Relaxed structures from a DFT study of the reaction PH* → P* + H* (decomposition of an adsorbed fragment; the group's H moves to a surface Ge atom that is bonded to its site) bridging neighbouring atoms of two dimers in one row (Si and Si) on otherwise clean Si0.5Ge0.5(001)-2×1, strained to the lattice of Si (−2.0%)

They can include metastable forms and reference structures, such as a clean host or a free molecule. Learned potentials proposed many of the starting structures, and made any amorphous part.

A slab (Ge56H33PSi56), relaxed in r2SCAN+rVV10 with the first 64 atoms held:
146
Lattice="15.3748 0 0 0 15.3748 0 0 0 22.5" pbc="T T F"
H 1.922 0.803 6.033
H 5.766 0.766 6
H 9.609 0.803 6.033
H 13.453 0.766 6
H 1.922 3.04 6.033
H 9.609 3.04 6.033
H 5.766 3.078 6
H 13.453 3.078 6
H 1.922 4.647 6.033
H 5.766 4.647 6.033
H 9.609 4.61 6
H 13.453 4.61 6
H 1.922 6.884 6.033
H 5.766 6.884 6.033
H 9.609 6.921 6
H 13.453 6.921 6
H 1.922 8.453 6
H 5.766 8.453 6
H 9.609 8.453 6
H 13.453 8.491 6.033
H 13.453 10.728 6.033
H 1.922 10.765 6
H 5.766 10.765 6
H 9.609 10.765 6
H 1.922 12.335 6.033
H 5.766 12.335 6.033
H 9.609 12.297 6
H 13.453 12.335 6.033
H 1.922 14.571 6.033
H 5.766 14.571 6.033
H 9.609 14.609 6
H 13.453 14.571 6.033
Si 1.922 1.922 7.018
Ge 5.766 1.922 7.018
Si 9.609 1.922 7.018
Ge 13.453 1.922 7.018
Si 1.922 5.766 7.018
Si 5.766 5.766 7.018
Ge 9.609 5.766 7.018
Ge 13.453 5.766 7.018
Ge 1.922 9.609 7.018
Ge 5.766 9.609 7.018
Ge 9.609 9.609 7.018
Si 13.453 9.609 7.018
Si 1.922 13.453 7.018
Si 5.766 13.453 7.018
Ge 9.609 13.453 7.018
Si 13.453 13.453 7.018
Si 0 1.922 8.424
Ge 3.844 1.922 8.424
Si 7.687 1.922 8.424
Ge 11.531 1.922 8.424
Ge 0 5.766 8.424
Si 3.844 5.766 8.424
Ge 7.687 5.766 8.424
Ge 11.531 5.766 8.424
Ge 0 9.609 8.424
Si 3.844 9.609 8.424
Si 7.687 9.609 8.424
Si 11.531 9.609 8.424
Ge 0 13.453 8.424
Ge 3.844 13.453 8.424
Si 7.687 13.453 8.424
Si 11.531 13.453 8.424
Si 15.307 0.025 9.824
Si 3.9 3.873 9.799
Ge 3.822 7.683 9.811
Ge 7.65 7.71 9.826
Ge 11.571 7.7 9.821
Si 15.359 7.687 9.819
Si 0.009 11.532 9.809
Ge 3.875 11.51 9.827
Si 7.689 11.534 9.752
Si 11.588 11.545 9.751
Si 7.672 15.369 9.807
Ge 7.684 3.82 9.851
Ge 15.317 3.821 9.854
Si 11.575 3.855 9.86
Ge 11.521 15.332 9.885
Ge 3.84 15.367 9.886
Si 9.642 11.585 11.001
Ge 1.974 3.813 11.144
Si 1.874 7.715 11.148
Si 9.614 7.676 11.093
Si 1.915 11.51 11.125
Si 1.845 0.026 11.15
Ge 9.647 3.853 11.248
Si 9.538 15.311 11.218
Ge 5.763 3.855 11.341
Si 13.422 3.854 11.333
Ge 5.726 7.682 11.32
Ge 13.494 7.706 11.31
Ge 5.828 11.543 11.277
Ge 13.485 11.55 11.253
Si 13.443 15.372 11.32
Ge 5.803 15.344 11.35
Si 9.699 9.65 12.227
Si 1.918 1.895 12.524
Si 9.583 1.858 12.548
Ge 1.913 5.784 12.539
Si 1.922 9.627 12.477
Si 9.529 13.346 12.534
Ge 1.897 13.446 12.5
Ge 9.614 5.874 12.632
Si 13.434 1.928 12.698
Si 13.506 9.643 12.73
Si 13.474 13.452 12.732
Ge 5.717 1.916 12.827
Ge 13.449 5.777 12.838
Ge 5.748 9.623 12.762
Ge 5.785 5.791 12.859
Ge 5.819 13.405 12.877
Si 7.94 9.646 13.668
Ge 11.413 9.673 13.864
Ge 0.039 1.877 14.043
Si 0.111 9.552 14.004
Si 3.701 9.701 14.041
Ge 11.438 13.146 13.994
Ge 7.78 1.767 14.146
Si 3.678 1.992 14.087
Ge 11.461 2.092 14.065
Si 0.091 5.93 14.131
Si 3.736 13.264 14.086
Si 0.038 13.569 14.08
Ge 3.759 5.634 14.215
Ge 11.432 6.032 14.229
Si 7.84 13.286 14.225
Ge 7.769 6.018 14.315
Si 2.81 7.698 14.822
Si 0.954 11.568 14.789
Si 0.95 3.905 14.851
Ge 2.849 15.302 14.888
Ge 10.525 15.3 14.873
Ge 8.753 3.873 15.011
Si 8.47 11.214 15.305
Si 8.523 8.162 15.358
Si 0.585 7.779 15.529
Si 11.041 3.942 15.638
Si 8.275 15.231 15.584
Ge 0.467 0.003 15.692
Ge 3.225 11.48 15.673
Ge 3.208 3.745 15.753
Ge 10.916 11.325 15.819
Ge 10.961 8.024 15.865
H 6.287 9.678 16.245
P 7.565 9.703 16.889

A slab (Ge56H33PSi56), relaxed in r2SCAN+rVV10 with the first 64 atoms held:
146
Lattice="15.3748 0 0 0 15.3748 0 0 0 25" pbc="T T F"
H 1.922 0.803 6.033
H 5.766 0.766 6
H 9.609 0.803 6.033
H 13.453 0.766 6
H 1.922 3.04 6.033
H 9.609 3.04 6.033
H 5.766 3.078 6
H 13.453 3.078 6
H 1.922 4.647 6.033
H 5.766 4.647 6.033
H 9.609 4.61 6
H 13.453 4.61 6
H 1.922 6.884 6.033
H 5.766 6.884 6.033
H 9.609 6.921 6
H 13.453 6.921 6
H 1.922 8.453 6
H 5.766 8.453 6
H 9.609 8.453 6
H 13.453 8.491 6.033
H 13.453 10.728 6.033
H 1.922 10.765 6
H 5.766 10.765 6
H 9.609 10.765 6
H 1.922 12.335 6.033
H 5.766 12.335 6.033
H 9.609 12.297 6
H 13.453 12.335 6.033
H 1.922 14.571 6.033
H 5.766 14.571 6.033
H 9.609 14.609 6
H 13.453 14.571 6.033
Si 1.922 1.922 7.018
Ge 5.766 1.922 7.018
Si 9.609 1.922 7.018
Ge 13.453 1.922 7.018
Si 1.922 5.766 7.018
Si 5.766 5.766 7.018
Ge 9.609 5.766 7.018
Ge 13.453 5.766 7.018
Ge 1.922 9.609 7.018
Ge 5.766 9.609 7.018
Ge 9.609 9.609 7.018
Si 13.453 9.609 7.018
Si 1.922 13.453 7.018
Si 5.766 13.453 7.018
Ge 9.609 13.453 7.018
Si 13.453 13.453 7.018
Si 0 1.922 8.424
Ge 3.844 1.922 8.424
Si 7.687 1.922 8.424
Ge 11.531 1.922 8.424
Ge 0 5.766 8.424
Si 3.844 5.766 8.424
Ge 7.687 5.766 8.424
Ge 11.531 5.766 8.424
Ge 0 9.609 8.424
Si 3.844 9.609 8.424
Si 7.687 9.609 8.424
Si 11.531 9.609 8.424
Ge 0 13.453 8.424
Ge 3.844 13.453 8.424
Si 7.687 13.453 8.424
Si 11.531 13.453 8.424
Si 15.307 0.025 9.824
Si 3.9 3.873 9.799
Ge 3.822 7.683 9.811
Ge 7.651 7.711 9.826
Ge 11.571 7.7 9.821
Si 15.358 7.687 9.819
Si 0.01 11.532 9.809
Ge 3.876 11.51 9.827
Si 7.689 11.534 9.752
Si 11.588 11.545 9.751
Si 7.672 15.369 9.807
Ge 7.684 3.82 9.851
Ge 15.317 3.821 9.854
Si 11.575 3.855 9.86
Ge 11.52 15.332 9.885
Ge 3.84 15.367 9.886
Si 9.642 11.585 11.001
Si 1.844 0.026 11.15
Ge 1.973 3.813 11.144
Si 1.874 7.715 11.147
Si 9.615 7.675 11.094
Si 1.915 11.51 11.124
Ge 9.647 3.852 11.248
Si 9.537 15.311 11.218
Ge 5.763 3.855 11.341
Si 13.421 3.854 11.333
Ge 5.726 7.682 11.32
Ge 13.493 7.706 11.311
Ge 5.828 11.543 11.277
Ge 13.485 11.55 11.253
Si 13.443 15.372 11.32
Ge 5.803 15.344 11.35
Si 9.7 9.649 12.227
Si 1.917 1.895 12.523
Si 9.582 1.857 12.549
Ge 1.912 5.784 12.539
Si 1.922 9.626 12.476
Si 9.528 13.346 12.533
Ge 1.897 13.446 12.5
Ge 9.614 5.873 12.633
Si 13.433 1.929 12.697
Si 13.506 9.644 12.73
Si 13.474 13.453 12.731
Ge 5.716 1.916 12.827
Ge 13.447 5.777 12.839
Ge 5.749 9.622 12.762
Ge 5.785 5.791 12.859
Ge 5.819 13.405 12.877
Si 7.941 9.645 13.668
Ge 11.413 9.676 13.866
Ge 0.038 1.878 14.042
Si 0.111 9.554 14.003
Si 3.701 9.7 14.04
Ge 11.438 13.15 13.993
Ge 7.779 1.766 14.147
Si 3.677 1.992 14.085
Ge 11.46 2.093 14.065
Si 0.089 5.93 14.13
Si 3.737 13.264 14.086
Si 0.037 13.57 14.081
Ge 3.758 5.634 14.214
Ge 11.431 6.029 14.231
Si 7.84 13.286 14.225
Ge 7.769 6.017 14.316
Si 2.809 7.698 14.82
Si 0.954 11.57 14.789
Si 0.949 3.906 14.851
Ge 2.848 15.301 14.887
Ge 10.525 15.302 14.872
Ge 8.753 3.871 15.012
Si 8.47 11.214 15.304
Si 8.524 8.161 15.358
Si 0.584 7.78 15.529
Si 11.041 3.939 15.641
Si 8.275 15.23 15.585
Ge 0.467 0.005 15.692
Ge 3.225 11.479 15.673
Ge 3.207 3.744 15.752
Ge 10.917 11.33 15.815
Ge 10.962 8.02 15.862
H 6.289 9.677 16.246
P 7.566 9.703 16.889

A slab (Ge56H35PSi56), relaxed in r2SCAN+rVV10 with the first 64 atoms held:
148
Lattice="15.3748 0 0 0 15.3748 0 0 0 25" pbc="T T F"
H 1.922 0.803 6.033
H 5.766 0.766 6
H 9.609 0.803 6.033
H 13.453 0.766 6
H 1.922 3.04 6.033
H 9.609 3.04 6.033
H 5.766 3.078 6
H 13.453 3.078 6
H 1.922 4.647 6.033
H 5.766 4.647 6.033
H 9.609 4.61 6
H 13.453 4.61 6
H 1.922 6.884 6.033
H 5.766 6.884 6.033
H 9.609 6.921 6
H 13.453 6.921 6
H 1.922 8.453 6
H 5.766 8.453 6
H 9.609 8.453 6
H 13.453 8.491 6.033
H 13.453 10.728 6.033
H 1.922 10.765 6
H 5.766 10.765 6
H 9.609 10.765 6
H 1.922 12.335 6.033
H 5.766 12.335 6.033
H 9.609 12.297 6
H 13.453 12.335 6.033
H 1.922 14.571 6.033
H 5.766 14.571 6.033
H 9.609 14.609 6
H 13.453 14.571 6.033
Si 1.922 1.922 7.018
Ge 5.766 1.922 7.018
Si 9.609 1.922 7.018
Ge 13.453 1.922 7.018
Si 1.922 5.766 7.018
Si 5.766 5.766 7.018
Ge 9.609 5.766 7.018
Ge 13.453 5.766 7.018
Ge 1.922 9.609 7.018
Ge 5.766 9.609 7.018
Ge 9.609 9.609 7.018
Si 13.453 9.609 7.018
Si 1.922 13.453 7.018
Si 5.766 13.453 7.018
Ge 9.609 13.453 7.018
Si 13.453 13.453 7.018
Si 0 1.922 8.424
Ge 3.844 1.922 8.424
Si 7.687 1.922 8.424
Ge 11.531 1.922 8.424
Ge 0 5.766 8.424
Si 3.844 5.766 8.424
Ge 7.687 5.766 8.424
Ge 11.531 5.766 8.424
Ge 0 9.609 8.424
Si 3.844 9.609 8.424
Si 7.687 9.609 8.424
Si 11.531 9.609 8.424
Ge 0 13.453 8.424
Ge 3.844 13.453 8.424
Si 7.687 13.453 8.424
Si 11.531 13.453 8.424
Si 15.311 0.029 9.816
Ge 7.671 3.818 9.843
Ge 15.314 3.816 9.85
Si 3.894 3.872 9.798
Ge 3.824 7.68 9.809
Ge 7.662 7.71 9.836
Ge 11.568 7.699 9.823
Si 15.355 7.682 9.82
Si 0.004 11.536 9.812
Ge 3.877 11.511 9.825
Si 7.7 11.532 9.763
Si 11.584 11.547 9.755
Si 7.666 15.372 9.801
Si 11.573 3.855 9.854
Ge 11.521 15.336 9.879
Ge 3.838 15.369 9.883
Si 9.651 11.575 11.032
Si 1.843 0.028 11.148
Ge 1.968 3.812 11.142
Si 1.876 7.713 11.143
Si 9.623 7.676 11.122
Si 1.915 11.512 11.12
Ge 9.633 3.836 11.224
Si 9.533 15.326 11.204
Si 13.454 0.01 11.304
Ge 5.754 3.849 11.339
Si 13.423 3.836 11.327
Ge 5.728 7.678 11.318
Ge 13.49 7.695 11.313
Ge 5.829 11.552 11.276
Ge 13.479 11.554 11.261
Ge 5.795 15.354 11.342
Si 9.74 9.642 12.274
Si 1.913 1.895 12.524
Si 9.576 1.867 12.543
Ge 1.903 5.784 12.537
Si 1.936 9.627 12.466
Ge 1.897 13.447 12.497
Si 9.517 13.377 12.521
Ge 9.585 5.836 12.622
Si 13.422 1.921 12.701
Ge 5.743 9.623 12.74
Si 13.545 9.638 12.701
Si 13.494 13.481 12.708
Ge 5.712 1.915 12.827
Ge 13.454 5.749 12.817
Ge 5.764 5.781 12.851
Ge 5.809 13.422 12.861
Si 7.932 9.654 13.659
Ge 11.498 9.61 13.897
Ge 0.032 1.877 14.041
Si 0.131 9.553 13.992
Si 3.707 9.699 14.036
Ge 11.447 13.406 13.963
Ge 7.776 1.786 14.143
Si 3.674 1.992 14.085
Ge 11.449 2.061 14.08
Si 0.082 5.924 14.128
Si 3.736 13.273 14.08
Si 0.04 13.579 14.082
Ge 3.746 5.629 14.215
Ge 11.419 5.716 14.202
Si 7.827 13.405 14.208
Ge 7.73 5.966 14.329
Si 2.808 7.698 14.815
Si 0.958 11.575 14.779
Ge 10.491 0.015 14.92
Si 0.945 3.902 14.851
Ge 2.844 15.304 14.889
Ge 8.738 3.855 15.044
Si 8.387 11.288 15.232
Ge 10.849 7.786 15.342
Si 8.437 8.114 15.305
Ge 10.809 11.469 15.27
Si 0.583 7.78 15.522
Si 8.222 15.28 15.637
Ge 0.465 0.01 15.694
Si 11.041 3.838 15.672
Ge 3.229 11.483 15.662
Ge 3.201 3.74 15.755
H 6.419 9.703 16.482
H 11.435 11.452 16.672
H 11.429 7.972 16.752
P 7.779 9.725 16.923

A slab (Ge56H33PSi56), relaxed in r2SCAN+rVV10 with the first 64 atoms held:
146
Lattice="15.3748 0 0 0 15.3748 0 0 0 25" pbc="T T F"
H 1.922 0.803 6.033
H 5.766 0.766 6
H 9.609 0.803 6.033
H 13.453 0.766 6
H 1.922 3.04 6.033
H 9.609 3.04 6.033
H 5.766 3.078 6
H 13.453 3.078 6
H 1.922 4.647 6.033
H 5.766 4.647 6.033
H 9.609 4.61 6
H 13.453 4.61 6
H 1.922 6.884 6.033
H 5.766 6.884 6.033
H 9.609 6.921 6
H 13.453 6.921 6
H 1.922 8.453 6
H 5.766 8.453 6
H 9.609 8.453 6
H 13.453 8.491 6.033
H 13.453 10.728 6.033
H 1.922 10.765 6
H 5.766 10.765 6
H 9.609 10.765 6
H 1.922 12.335 6.033
H 5.766 12.335 6.033
H 9.609 12.297 6
H 13.453 12.335 6.033
H 1.922 14.571 6.033
H 5.766 14.571 6.033
H 9.609 14.609 6
H 13.453 14.571 6.033
Si 1.922 1.922 7.018
Ge 5.766 1.922 7.018
Si 9.609 1.922 7.018
Ge 13.453 1.922 7.018
Si 1.922 5.766 7.018
Si 5.766 5.766 7.018
Ge 9.609 5.766 7.018
Ge 13.453 5.766 7.018
Ge 1.922 9.609 7.018
Ge 5.766 9.609 7.018
Ge 9.609 9.609 7.018
Si 13.453 9.609 7.018
Si 1.922 13.453 7.018
Si 5.766 13.453 7.018
Ge 9.609 13.453 7.018
Si 13.453 13.453 7.018
Si 0 1.922 8.424
Ge 3.844 1.922 8.424
Si 7.687 1.922 8.424
Ge 11.531 1.922 8.424
Ge 0 5.766 8.424
Si 3.844 5.766 8.424
Ge 7.687 5.766 8.424
Ge 11.531 5.766 8.424
Ge 0 9.609 8.424
Si 3.844 9.609 8.424
Si 7.687 9.609 8.424
Si 11.531 9.609 8.424
Ge 0 13.453 8.424
Ge 3.844 13.453 8.424
Si 7.687 13.453 8.424
Si 11.531 13.453 8.424
Si 15.313 0.029 9.814
Ge 7.669 3.82 9.843
Ge 15.317 3.815 9.848
Si 3.894 3.872 9.797
Ge 3.823 7.679 9.807
Ge 7.664 7.711 9.842
Ge 11.568 7.7 9.825
Si 15.356 7.681 9.819
Si 0.004 11.535 9.811
Ge 3.876 11.512 9.824
Si 7.702 11.532 9.767
Si 11.583 11.548 9.756
Si 7.665 15.372 9.8
Si 11.573 3.856 9.854
Ge 11.52 15.335 9.879
Ge 3.837 15.369 9.882
Si 9.654 11.583 11.04
Si 1.844 0.027 11.147
Ge 1.969 3.81 11.142
Si 1.876 7.712 11.142
Si 9.628 7.684 11.134
Si 1.915 11.511 11.119
Ge 9.633 3.842 11.225
Si 9.531 15.327 11.202
Si 13.456 0.009 11.299
Ge 5.751 3.847 11.338
Si 13.426 3.83 11.322
Ge 5.723 7.674 11.317
Ge 13.491 7.692 11.313
Ge 5.826 11.554 11.275
Ge 13.48 11.552 11.26
Ge 5.793 15.353 11.34
Si 9.727 9.654 12.289
Si 1.913 1.894 12.524
Si 9.574 1.87 12.536
Ge 1.903 5.783 12.534
Si 1.932 9.625 12.466
Ge 1.896 13.446 12.495
Si 9.51 13.38 12.534
Ge 9.573 5.848 12.639
Si 13.424 1.917 12.697
Ge 5.727 9.622 12.733
Si 13.541 9.635 12.701
Si 13.5 13.481 12.702
Ge 5.711 1.914 12.825
Ge 13.461 5.741 12.81
Ge 5.761 5.778 12.852
Ge 5.807 13.425 12.863
Si 7.906 9.659 13.657
Ge 11.508 9.583 13.914
Ge 0.031 1.873 14.041
Si 0.127 9.549 13.991
Si 3.7 9.7 14.037
Ge 11.462 13.391 13.963
Ge 7.776 1.783 14.137
Si 3.674 1.993 14.086
Ge 11.447 2.041 14.065
Si 0.084 5.919 14.126
Si 3.733 13.273 14.078
Si 0.041 13.576 14.08
Ge 3.742 5.63 14.214
Ge 11.436 5.684 14.202
Si 7.818 13.406 14.216
Ge 7.714 5.973 14.345
Si 2.803 7.698 14.814
Si 0.953 11.571 14.779
Si 0.945 3.898 14.852
Ge 2.843 15.305 14.889
Ge 10.496 15.37 14.909
Ge 8.732 3.856 15.035
Si 8.361 11.288 15.23
Si 8.427 8.122 15.301
Ge 10.805 11.46 15.278
Ge 10.849 7.755 15.354
Si 0.577 7.776 15.521
Si 8.228 15.283 15.64
Ge 0.463 0.006 15.694
Si 11.035 3.81 15.659
Ge 3.225 11.485 15.662
Ge 3.202 3.741 15.755
H 6.402 9.693 16.479
P 7.761 9.725 16.923

A slab (Ge56H33PSi56), relaxed in r2SCAN+rVV10 with the first 64 atoms held:
146
Lattice="15.3748 0 0 0 15.3748 0 0 0 25" pbc="T T F"
H 1.922 0.803 6.033
H 5.766 0.766 6
H 9.609 0.803 6.033
H 13.453 0.766 6
H 1.922 3.04 6.033
H 9.609 3.04 6.033
H 5.766 3.078 6
H 13.453 3.078 6
H 1.922 4.647 6.033
H 5.766 4.647 6.033
H 9.609 4.61 6
H 13.453 4.61 6
H 1.922 6.884 6.033
H 5.766 6.884 6.033
H 9.609 6.921 6
H 13.453 6.921 6
H 1.922 8.453 6
H 5.766 8.453 6
H 9.609 8.453 6
H 13.453 8.491 6.033
H 13.453 10.728 6.033
H 1.922 10.765 6
H 5.766 10.765 6
H 9.609 10.765 6
H 1.922 12.335 6.033
H 5.766 12.335 6.033
H 9.609 12.297 6
H 13.453 12.335 6.033
H 1.922 14.571 6.033
H 5.766 14.571 6.033
H 9.609 14.609 6
H 13.453 14.571 6.033
Si 1.922 1.922 7.018
Ge 5.766 1.922 7.018
Si 9.609 1.922 7.018
Ge 13.453 1.922 7.018
Si 1.922 5.766 7.018
Si 5.766 5.766 7.018
Ge 9.609 5.766 7.018
Ge 13.453 5.766 7.018
Ge 1.922 9.609 7.018
Ge 5.766 9.609 7.018
Ge 9.609 9.609 7.018
Si 13.453 9.609 7.018
Si 1.922 13.453 7.018
Si 5.766 13.453 7.018
Ge 9.609 13.453 7.018
Si 13.453 13.453 7.018
Si 0 1.922 8.424
Ge 3.844 1.922 8.424
Si 7.687 1.922 8.424
Ge 11.531 1.922 8.424
Ge 0 5.766 8.424
Si 3.844 5.766 8.424
Ge 7.687 5.766 8.424
Ge 11.531 5.766 8.424
Ge 0 9.609 8.424
Si 3.844 9.609 8.424
Si 7.687 9.609 8.424
Si 11.531 9.609 8.424
Ge 0 13.453 8.424
Ge 3.844 13.453 8.424
Si 7.687 13.453 8.424
Si 11.531 13.453 8.424
Si 15.321 0.03 9.813
Ge 7.679 3.816 9.834
Si 11.568 3.846 9.837
Ge 15.312 3.815 9.843
Si 3.895 3.879 9.811
Ge 3.837 7.681 9.789
Ge 7.687 7.716 9.841
Ge 11.529 7.715 9.846
Si 15.341 7.686 9.811
Ge 3.861 11.508 9.824
Si 7.717 11.529 9.767
Si 11.546 11.534 9.773
Si 15.363 11.53 9.818
Si 7.68 15.373 9.797
Ge 11.54 15.339 9.87
Ge 3.852 15.37 9.891
Si 1.883 7.725 11.1
Si 1.9 11.511 11.134
Si 9.628 11.524 11.108
Si 1.85 0.035 11.153
Ge 1.95 3.815 11.159
Ge 9.642 3.832 11.21
Si 9.601 7.728 11.21
Ge 5.827 11.572 11.24
Si 9.557 15.328 11.183
Si 13.474 0.001 11.297
Ge 5.771 3.849 11.334
Si 13.42 3.807 11.295
Ge 5.738 7.665 11.29
Ge 13.482 7.701 11.304
Ge 13.457 11.554 11.254
Ge 5.816 15.357 11.346
Si 9.6 1.864 12.52
Ge 2 5.836 12.514
Si 1.983 9.599 12.466
Si 9.761 9.648 12.5
Si 9.573 13.395 12.501
Ge 1.919 13.451 12.506
Si 1.923 1.896 12.555
Ge 9.65 5.816 12.608
Si 13.423 1.909 12.691
Ge 13.395 5.721 12.746
Ge 5.713 9.636 12.665
Si 13.43 9.638 12.698
Si 13.485 13.479 12.7
Ge 5.76 1.922 12.832
Ge 5.828 5.783 12.835
Ge 5.852 13.416 12.852
Si 7.788 9.644 13.778
Si 0.053 9.65 13.919
Si 0.039 5.719 14.021
Si 3.74 9.701 14.028
Ge 11.479 13.288 13.983
Ge 0.016 1.812 14.07
Ge 7.828 1.781 14.143
Si 3.717 2.005 14.089
Ge 11.458 2.043 14.065
Ge 11.512 9.614 14.11
Si 3.775 13.302 14.069
Si 0.039 13.544 14.071
Ge 3.793 5.688 14.167
Ge 11.452 5.806 14.229
Si 7.891 13.409 14.165
Ge 7.801 5.972 14.306
Si 1.055 3.787 14.83
Si 0.926 7.696 14.773
Si 1.046 11.584 14.771
Ge 2.877 15.323 14.896
Ge 10.563 15.329 14.865
Ge 8.804 3.86 15.029
Si 8.786 11.416 15.136
Si 3.255 7.75 15.239
Si 8.851 7.97 15.226
Si 11.104 3.849 15.627
Ge 3.305 11.494 15.64
Si 8.294 15.268 15.622
Ge 3.293 3.788 15.725
Ge 11.167 11.511 15.689
Ge 0.49 15.326 15.698
Ge 11.228 7.754 15.751
P 7.606 9.684 16.029
H 3.501 7.849 16.706

A slab (Ge56H36PSi56, net moment 1 μB), relaxed in r2SCAN+rVV10 with the first 64 atoms held:
149
Lattice="15.3748 0 0 0 15.3748 0 0 0 25" pbc="T T F"
H 1.922 0.803 6.033
H 5.766 0.766 6
H 9.609 0.803 6.033
H 13.453 0.766 6
H 1.922 3.04 6.033
H 9.609 3.04 6.033
H 5.766 3.078 6
H 13.453 3.078 6
H 1.922 4.647 6.033
H 5.766 4.647 6.033
H 9.609 4.61 6
H 13.453 4.61 6
H 1.922 6.884 6.033
H 5.766 6.884 6.033
H 9.609 6.921 6
H 13.453 6.921 6
H 1.922 8.453 6
H 5.766 8.453 6
H 9.609 8.453 6
H 13.453 8.491 6.033
H 13.453 10.728 6.033
H 1.922 10.765 6
H 5.766 10.765 6
H 9.609 10.765 6
H 1.922 12.335 6.033
H 5.766 12.335 6.033
H 9.609 12.297 6
H 13.453 12.335 6.033
H 1.922 14.571 6.033
H 5.766 14.571 6.033
H 9.609 14.609 6
H 13.453 14.571 6.033
Si 1.922 1.922 7.018
Ge 5.766 1.922 7.018
Si 9.609 1.922 7.018
Ge 13.453 1.922 7.018
Si 1.922 5.766 7.018
Si 5.766 5.766 7.018
Ge 9.609 5.766 7.018
Ge 13.453 5.766 7.018
Ge 1.922 9.609 7.018
Ge 5.766 9.609 7.018
Ge 9.609 9.609 7.018
Si 13.453 9.609 7.018
Si 1.922 13.453 7.018
Si 5.766 13.453 7.018
Ge 9.609 13.453 7.018
Si 13.453 13.453 7.018
Si 0 1.922 8.424
Ge 3.844 1.922 8.424
Si 7.687 1.922 8.424
Ge 11.531 1.922 8.424
Ge 0 5.766 8.424
Si 3.844 5.766 8.424
Ge 7.687 5.766 8.424
Ge 11.531 5.766 8.424
Ge 0 9.609 8.424
Si 3.844 9.609 8.424
Si 7.687 9.609 8.424
Si 11.531 9.609 8.424
Ge 0 13.453 8.424
Ge 3.844 13.453 8.424
Si 7.687 13.453 8.424
Si 11.531 13.453 8.424
Si 7.676 0.001 9.802
Si 15.324 0.032 9.81
Ge 7.67 3.817 9.843
Si 11.577 3.85 9.847
Ge 15.322 3.81 9.843
Si 3.891 3.869 9.802
Ge 3.828 7.679 9.791
Ge 7.683 7.714 9.848
Ge 11.547 7.719 9.845
Si 15.361 7.684 9.808
Si 0.001 11.534 9.809
Ge 3.851 11.512 9.816
Si 7.698 11.527 9.764
Si 11.554 11.532 9.774
Ge 11.537 15.339 9.875
Ge 3.844 15.371 9.885
Si 1.884 7.703 11.121
Si 1.903 11.497 11.135
Si 9.618 11.536 11.09
Si 1.849 0.028 11.152
Ge 1.963 3.808 11.152
Ge 9.64 3.82 11.211
Si 9.615 7.694 11.203
Ge 5.808 11.567 11.241
Ge 13.474 11.566 11.247
Si 9.553 15.361 11.196
Ge 5.805 0.003 11.341
Si 13.475 0.023 11.293
Ge 5.751 3.846 11.337
Si 13.434 3.816 11.305
Ge 5.728 7.649 11.292
Ge 13.501 7.687 11.296
Si 1.918 1.891 12.543
Ge 1.954 5.79 12.507
Si 1.966 9.597 12.46
Si 9.736 9.642 12.453
Ge 1.91 13.442 12.496
Si 9.553 13.401 12.483
Si 9.574 1.879 12.571
Ge 9.628 5.799 12.613
Si 13.418 1.918 12.707
Ge 5.652 9.625 12.659
Si 13.565 9.64 12.662
Si 13.527 13.496 12.686
Ge 5.745 1.926 12.848
Ge 13.463 5.729 12.77
Ge 5.762 5.774 12.846
Ge 5.801 13.429 12.828
Si 7.741 9.619 13.75
Ge 11.482 13.482 13.92
Si 0.107 5.822 14.05
Si 0.142 9.609 13.954
Ge 11.585 9.613 13.958
Si 3.691 9.685 14.047
Ge 0.027 1.851 14.058
Si 3.697 2.027 14.094
Ge 11.457 2.131 14.096
Si 3.745 13.314 14.074
Si 7.838 13.464 14.127
Si 0.055 13.576 14.085
Ge 7.808 1.865 14.173
Ge 11.47 5.609 14.18
Ge 3.721 5.714 14.169
Ge 7.776 5.792 14.248
Si 1.021 11.599 14.781
Ge 10.497 0.074 14.902
Si 1.007 3.845 14.854
Ge 2.861 15.346 14.894
Si 8.566 11.424 15.117
Si 8.596 7.88 15.173
Si 0.759 7.742 15.251
Ge 11.002 7.704 15.303
Si 3.159 7.754 15.272
Ge 10.964 11.54 15.252
Ge 8.606 3.816 15.482
Ge 3.287 11.505 15.64
Si 8.227 15.294 15.604
Ge 3.26 3.804 15.727
Ge 0.477 15.37 15.701
Si 11.093 3.836 15.767
P 7.487 9.662 16.033
H 0.151 7.792 16.612
H 3.639 7.832 16.683
H 11.476 11.552 16.696
H 11.443 7.886 16.763
